Relaxed point defects in Ba3Y2O6 (I4/mmm)

Each is one defect in a periodic cell, named by the atoms that it adds and removes. Nearby atoms may have rearranged, and its site needn't be the most stable one. Unless it was free, the lattice is the bulk crystal's, which may come from another functional.

Fe in place of one Y atom (Ba15FeO30Y9, charge -1, atomic moments summing to 4 μB), loosely relaxed in r2SCAN:
55
Lattice="8.748 -4.374 0 -4.374 -8.748 0 -2.187 -2.187 -10.7375" pbc="T T T"
Ba -2.185 -10.936 -10.723
O 2.18 -13.119 -9.229
O -0.03 -6.553 -9.072
O -4.365 -10.948 -8.953
O 2.187 -8.757 -9.022
O 4.367 -6.563 -8.978
O -2.182 -4.374 -9.001
O 4.387 -10.957 -8.935
O -0.007 -10.92 -8.839
O 2.212 -4.379 -8.804
Y 0.053 -13.131 -8.581
Y -4.442 -8.764 -8.55
O -2.216 -8.773 -8.633
Y 4.375 -8.755 -8.619
Y 0.008 -8.715 -8.563
Y -0.001 -4.383 -8.575
Ba -2.198 -10.979 -6.871
Ba 2.177 -10.917 -6.767
Ba 2.218 -6.595 -6.792
Ba -2.19 -6.519 -6.833
Ba 6.546 -6.589 -6.748
O -4.717 -8.776 -6.453
O 4.421 -8.75 -6.484
O 0.259 -8.585 -6.481
O 4.573 -4.465 -6.478
O -0.096 -4.358 -6.464
O 1.874 -10.935 -4.251
O -2.09 -10.75 -4.302
O -1.966 -6.629 -4.292
O 2.343 -6.63 -4.255
O 6.575 -6.692 -4.193
Ba 0.002 -8.749 -3.974
Ba -4.504 -8.911 -3.872
Ba 4.511 -8.59 -3.861
Ba 4.483 -4.473 -3.908
Ba -0.208 -4.236 -3.846
Y 2.164 -10.936 -2.18
Y -2.181 -6.59 -2.194
Y 2.207 -6.547 -2.166
Y 2.197 -2.178 -2.194
Fe 6.484 -6.465 -2.081
O 4.36 -10.996 -2.031
O 6.546 -4.47 -1.892
O -2.215 -4.382 -1.883
O -0.046 -2.177 -1.931
O 4.48 -6.532 -1.843
O 2.197 -4.364 -1.835
O -2.177 -8.763 -1.68
O 2.231 -8.747 -1.715
O 0.027 -6.565 -1.662
O -0.001 -10.935 -1.604
Ba 4.464 -8.696 -0.054
Ba -0.095 -4.269 -0.094
Ba 4.407 -4.413 -0.011
Ba 8.704 -4.439 -0.045

Fe in place of one Y atom (Ba15FeO30Y9, charge +1, atomic moments summing to 3.8 μB), loosely relaxed in r2SCAN:
55
Lattice="8.748 -4.374 0 -4.374 -8.748 0 -2.187 -2.187 -10.7375" pbc="T T T"
Ba -2.171 -10.942 -10.708
Ba 2.218 -10.915 -10.703
Ba -2.215 -6.551 -10.697
Ba 2.202 -6.578 -10.694
Ba 6.543 -6.58 -10.732
O 2.208 -13.115 -9.074
O -4.372 -10.948 -9.121
O 4.38 -6.543 -9.08
O -2.189 -4.385 -9.073
O 0.024 -10.933 -8.988
O -2.193 -8.755 -8.995
O 2.182 -8.734 -8.983
O 4.371 -10.943 -8.858
O -0.012 -6.555 -8.922
O 2.2 -4.376 -8.848
Y 0.037 -13.123 -8.568
Y -4.381 -8.786 -8.558
Y 4.384 -8.726 -8.587
Y -0.008 -4.358 -8.568
Y -0.01 -8.746 -8.546
Ba 2.156 -10.956 -6.791
Ba -2.225 -10.916 -6.78
Ba 2.246 -6.594 -6.793
Ba 6.559 -6.566 -6.75
Ba -2.156 -6.501 -6.804
O -4.404 -8.998 -6.453
O 4.409 -8.547 -6.48
O 4.594 -4.427 -6.464
O -0.2 -4.278 -6.466
O -0.005 -8.783 -6.432
O -2.17 -6.375 -4.257
O -2.229 -11.023 -4.23
O 2.113 -11.002 -4.232
O 2.29 -6.554 -4.233
O 6.546 -6.587 -4.129
Ba -4.463 -8.866 -3.874
Ba 0.02 -8.774 -3.88
Ba 4.467 -8.637 -3.885
Ba 4.465 -4.453 -3.89
Ba -0.109 -4.298 -3.887
Y 2.207 -10.942 -2.154
Y -2.202 -6.559 -2.186
Fe 6.558 -6.561 -2.179
Y 2.195 -6.541 -2.155
Y 2.18 -2.225 -2.154
O 6.569 -4.659 -1.954
O -0.28 -2.198 -1.952
O -2.215 -8.753 -1.932
O 4.658 -6.545 -1.911
O -2.195 -4.081 -1.89
O -0.002 -10.972 -1.758
O 2.227 -8.75 -1.811
O 0.002 -6.542 -1.812
O 4.378 -10.932 -1.748
O 2.178 -4.385 -1.637

Fe in place of one Y atom (Ba15FeO30Y9, charge +3, atomic moments summing to 2 μB), relaxed in r2SCAN:
55
Lattice="8.748 -4.374 0 -4.374 -8.748 0 -2.187 -2.187 -10.7375" pbc="T T T"
Ba 2.227 -10.908 -10.735
Ba -2.227 -6.555 -10.728
Ba 2.204 -6.573 -10.722
O -4.383 -10.946 -9.144
O 0.024 -10.94 -9.068
O 4.398 -6.526 -9.095
O -2.196 -4.387 -9.088
O 2.227 -13.116 -9.021
O -2.184 -8.744 -9.029
O 2.183 -8.732 -8.999
O -0.01 -6.556 -8.852
O 4.375 -10.941 -8.793
O 2.192 -4.38 -8.834
Y 0.04 -13.112 -8.575
Y 4.377 -8.71 -8.576
Y -0.018 -4.352 -8.555
Y -4.359 -8.795 -8.532
Y -0.006 -8.761 -8.545
Ba 2.123 -10.945 -6.759
Ba 2.276 -6.567 -6.765
Ba -2.159 -6.467 -6.779
Ba -2.193 -10.908 -6.72
Ba 6.559 -6.556 -6.735
O 4.408 -8.468 -6.478
O 4.588 -4.413 -6.472
O -0.29 -4.276 -6.465
O -4.349 -9.089 -6.44
O -0.005 -8.945 -6.438
O 2.258 -10.98 -4.207
O -2.305 -6.396 -4.242
O 2.196 -6.433 -4.215
O 2.224 -2.456 -4.198
O 6.541 -6.576 -4.008
Ba -4.423 -8.767 -3.9
Ba 0.032 -8.781 -3.886
Ba 4.415 -8.714 -3.902
Ba -0.036 -4.351 -3.915
Ba 4.387 -4.391 -3.911
Fe 6.557 -6.554 -2.263
Y -2.205 -6.567 -2.179
Y 2.213 -10.935 -2.132
Y 2.183 -6.533 -2.14
Y 2.181 -2.232 -2.143
O -2.225 -8.759 -1.989
O 4.71 -6.541 -1.956
O 6.57 -4.711 -1.977
O -0.333 -2.189 -2
O -2.193 -4.016 -1.922
O 0.002 -10.974 -1.774
O 2.239 -8.742 -1.847
O -0.007 -6.53 -1.828
O 4.383 -10.926 -1.672
O 2.174 -4.383 -1.56
Ba 0.013 -8.748 -0.023
Ba -0.012 -0.025 -0.04

Fe in place of one Y atom (Ba15FeO30Y9, charge -3, atomic moments summing to 4.1 μB), loosely relaxed in r2SCAN:
55
Lattice="8.748 -4.374 0 -4.374 -8.748 0 -2.187 -2.187 -10.7375" pbc="T T T"
Ba -2.179 -11.003 -10.732
O -2.155 -8.723 -9.073
O 4.357 -10.951 -9.005
O -4.375 -10.881 -9.017
O 0.014 -10.9 -9.034
O 2.126 -8.698 -8.988
O 2.239 -13.108 -8.754
O 4.366 -6.568 -8.755
O -2.243 -4.371 -8.824
O 2.182 -4.377 -8.803
Y 0.025 -13.081 -8.639
Y 4.309 -8.769 -8.6
O -0.037 -6.555 -8.56
Y -0.016 -4.336 -8.623
Y -0.027 -8.764 -8.489
Y -4.311 -8.744 -8.55
Ba 6.578 -6.582 -6.892
Ba -2.265 -6.488 -6.793
Ba 2.242 -6.446 -6.844
Ba -2.189 -11.029 -6.708
Ba 2.179 -10.95 -6.737
O 4.294 -8.909 -6.473
O 4.294 -4.271 -6.468
O -0.042 -4.065 -6.473
O 0.005 -9.067 -6.384
O -4.169 -8.683 -6.442
O 2.354 -6.575 -4.293
O 6.469 -6.585 -4.349
O -2.041 -6.274 -4.285
O 2.229 -11.278 -4.238
O -2.483 -10.972 -4.217
Ba -4.523 -8.954 -3.861
Ba 4.543 -8.551 -3.88
Ba 4.574 -4.534 -3.873
Ba -0.196 -4.126 -3.903
Ba 0.002 -8.814 -3.838
Y -2.148 -6.511 -2.202
Y 2.214 -6.543 -2.195
Y 2.243 -10.994 -2.105
Y 2.148 -2.22 -2.091
O -0.001 -10.948 -2.03
O 2.208 -8.765 -1.979
O -2.177 -8.721 -1.987
Fe 6.553 -6.569 -1.856
O 4.443 -10.944 -1.767
O 0.027 -6.579 -1.766
O 4.463 -6.571 -1.803
O 6.558 -4.543 -1.824
O -2.181 -4.253 -1.799
O -0.167 -2.188 -1.838
O 2.205 -4.405 -1.706
Ba 4.38 -8.729 -0.023
Ba 8.712 -4.418 -0.006
Ba -0.01 -4.303 -0.007
Ba 4.433 -4.342 -0.013

Fe in place of one Y atom (Ba15FeO30Y9, charge -2, atomic moments summing to 3.4 μB), loosely relaxed in r2SCAN:
55
Lattice="8.748 -4.374 0 -4.374 -8.748 0 -2.187 -2.187 -10.7375" pbc="T T T"
Ba -2.192 -10.936 -10.72
O 2.179 -13.133 -9.219
O -0.02 -6.563 -9.122
O 4.394 -10.982 -8.958
O -2.152 -4.379 -8.974
O -4.358 -10.958 -8.9
O 2.181 -8.757 -8.928
O 4.377 -6.56 -8.901
O 2.227 -4.375 -8.869
O -0.003 -10.91 -8.796
Y 4.384 -8.77 -8.659
Y 0.052 -13.126 -8.581
O -2.223 -8.791 -8.599
Y -0.002 -8.701 -8.56
Y 0.023 -4.406 -8.598
Y -4.445 -8.768 -8.541
Ba -2.185 -10.99 -6.867
Ba 2.181 -10.914 -6.78
Ba 2.223 -6.597 -6.805
Ba 6.526 -6.596 -6.796
Ba -2.179 -6.494 -6.824
O 4.494 -8.825 -6.494
O -4.785 -8.732 -6.453
O 0.209 -8.514 -6.475
O 4.535 -4.455 -6.473
O -0.01 -4.432 -6.478
O 1.866 -10.868 -4.269
O -2.181 -10.6 -4.323
O 2.366 -6.758 -4.269
O -1.945 -6.563 -4.281
O 6.549 -6.625 -4.233
Ba -0.007 -8.738 -3.979
Ba -4.54 -8.945 -3.861
Ba 4.51 -8.59 -3.864
Ba 4.601 -4.594 -3.864
Ba -0.273 -4.2 -3.856
Y 2.162 -10.915 -2.186
Y -2.192 -6.593 -2.186
Y 2.192 -6.556 -2.178
Y 2.217 -2.174 -2.222
O 4.36 -10.959 -2.012
O 2.201 -4.364 -1.952
O 4.427 -6.578 -1.859
Fe 6.511 -6.546 -1.921
O -2.219 -4.379 -1.897
O 6.576 -4.404 -1.933
O -0.013 -2.183 -1.93
O 2.191 -8.741 -1.653
O 0.009 -6.557 -1.655
O -0.006 -10.92 -1.624
O -2.181 -8.759 -1.642
Ba 4.476 -4.471 -0.06
Ba 8.667 -4.468 -0.064
Ba -0.108 -4.24 -0.107
Ba 4.463 -8.674 -0.049

Fe in place of one Y atom (Ba15FeO30Y9, atomic moments summing to 4.8 μB), relaxed in r2SCAN:
55
Lattice="8.748 -4.374 0 -4.374 -8.748 0 -2.187 -2.187 -10.7375" pbc="T T T"
Ba -2.19 -10.94 -10.715
O 2.184 -13.128 -9.213
O 2.199 -8.755 -9.053
O -0.017 -6.56 -9.076
O -2.19 -4.372 -9.06
O 4.388 -10.948 -8.996
O 4.372 -6.572 -9.03
O -4.37 -10.941 -8.94
O 0 -10.93 -8.848
O 2.204 -4.376 -8.787
O -2.204 -8.768 -8.651
Y 0.045 -13.144 -8.575
Y 4.379 -8.757 -8.598
Y 0.022 -8.724 -8.552
Y -0.008 -4.387 -8.58
Y -4.43 -8.748 -8.544
Ba -2.198 -10.957 -6.876
Ba 2.156 -10.961 -6.762
Ba 2.219 -6.613 -6.79
Ba 6.557 -6.574 -6.766
Ba -2.153 -6.504 -6.808
O 4.436 -8.718 -6.474
O 0.249 -8.587 -6.467
O 4.598 -4.486 -6.47
O -0.167 -4.383 -6.469
O -4.715 -8.754 -6.445
O -2.161 -10.769 -4.281
O -1.955 -6.561 -4.253
O 1.906 -10.909 -4.232
O 2.265 -6.637 -4.228
O 6.549 -6.608 -4.143
Ba -4.451 -8.854 -3.863
Ba 0.007 -8.748 -3.946
Ba 4.431 -8.647 -3.854
Ba 4.471 -4.455 -3.882
Ba -0.1 -4.336 -3.874
Fe 6.558 -6.57 -2.253
Y 2.16 -10.957 -2.157
Y -2.172 -6.55 -2.165
Y 2.174 -2.177 -2.177
Y 2.22 -6.561 -2.135
O 4.37 -10.943 -1.995
O 4.528 -6.558 -1.893
O 6.564 -4.525 -1.947
O -2.186 -4.243 -1.904
O -0.138 -2.204 -1.934
O 2.19 -4.367 -1.835
O 2.208 -8.761 -1.705
O -2.199 -8.738 -1.715
O -0.023 -10.939 -1.624
O 0.023 -6.55 -1.639
Ba 4.424 -8.707 -0.026
Ba 4.414 -4.422 -0.022
Ba 8.708 -4.424 -0.04
Ba -0.041 -4.315 -0.037

Fe in place of one Y atom (Ba15FeO30Y9, charge +2, atomic moments summing to 2.8 μB), loosely relaxed in r2SCAN:
55
Lattice="8.748 -4.374 0 -4.374 -8.748 0 -2.187 -2.187 -10.7375" pbc="T T T"
Ba -2.169 -10.94 -10.699
Ba 2.221 -10.923 -10.678
Ba -2.212 -6.56 -10.667
Ba 2.19 -6.562 -10.663
Ba 6.549 -6.575 -10.721
O -4.381 -10.948 -9.15
O 4.391 -6.534 -9.09
O -2.194 -4.379 -9.071
O 2.217 -13.126 -9.037
O 0.027 -10.936 -9.046
O -2.189 -8.751 -9.013
O 2.181 -8.733 -9.008
O -0.013 -6.555 -8.869
O 4.373 -10.942 -8.81
O 2.197 -4.378 -8.847
Y 0.038 -13.117 -8.574
Y 4.376 -8.716 -8.586
Y -0.011 -4.352 -8.564
Y -4.37 -8.793 -8.545
Y -0.01 -8.755 -8.545
Ba 2.129 -10.948 -6.784
Ba 2.253 -6.581 -6.787
Ba 6.557 -6.561 -6.769
Ba -2.161 -6.475 -6.813
Ba -2.217 -10.918 -6.749
O 4.404 -8.496 -6.477
O 4.591 -4.425 -6.465
O -0.232 -4.245 -6.463
O -4.364 -9.063 -6.44
O 0.024 -8.886 -6.43
O 2.237 -10.978 -4.205
O -2.279 -6.378 -4.248
O 2.205 -6.432 -4.212
O 2.236 -2.431 -4.202
O 6.544 -6.584 -4.013
Ba -4.428 -8.778 -3.894
Ba 0.028 -8.79 -3.881
Ba 4.413 -8.711 -3.899
Ba -0.043 -4.359 -3.911
Ba 4.388 -4.391 -3.912
Fe 6.556 -6.557 -2.266
Y -2.202 -6.563 -2.179
Y 2.208 -10.939 -2.126
Y 2.181 -6.537 -2.134
Y 2.182 -2.228 -2.139
O -2.234 -8.757 -2.008
O 4.721 -6.544 -1.967
O 6.571 -4.708 -1.994
O -0.337 -2.192 -2.01
O 2.241 -8.746 -1.857
O -2.193 -4.028 -1.934
O -0.003 -10.973 -1.776
O -0.004 -6.533 -1.832
O 4.381 -10.93 -1.706
O 2.172 -4.384 -1.582
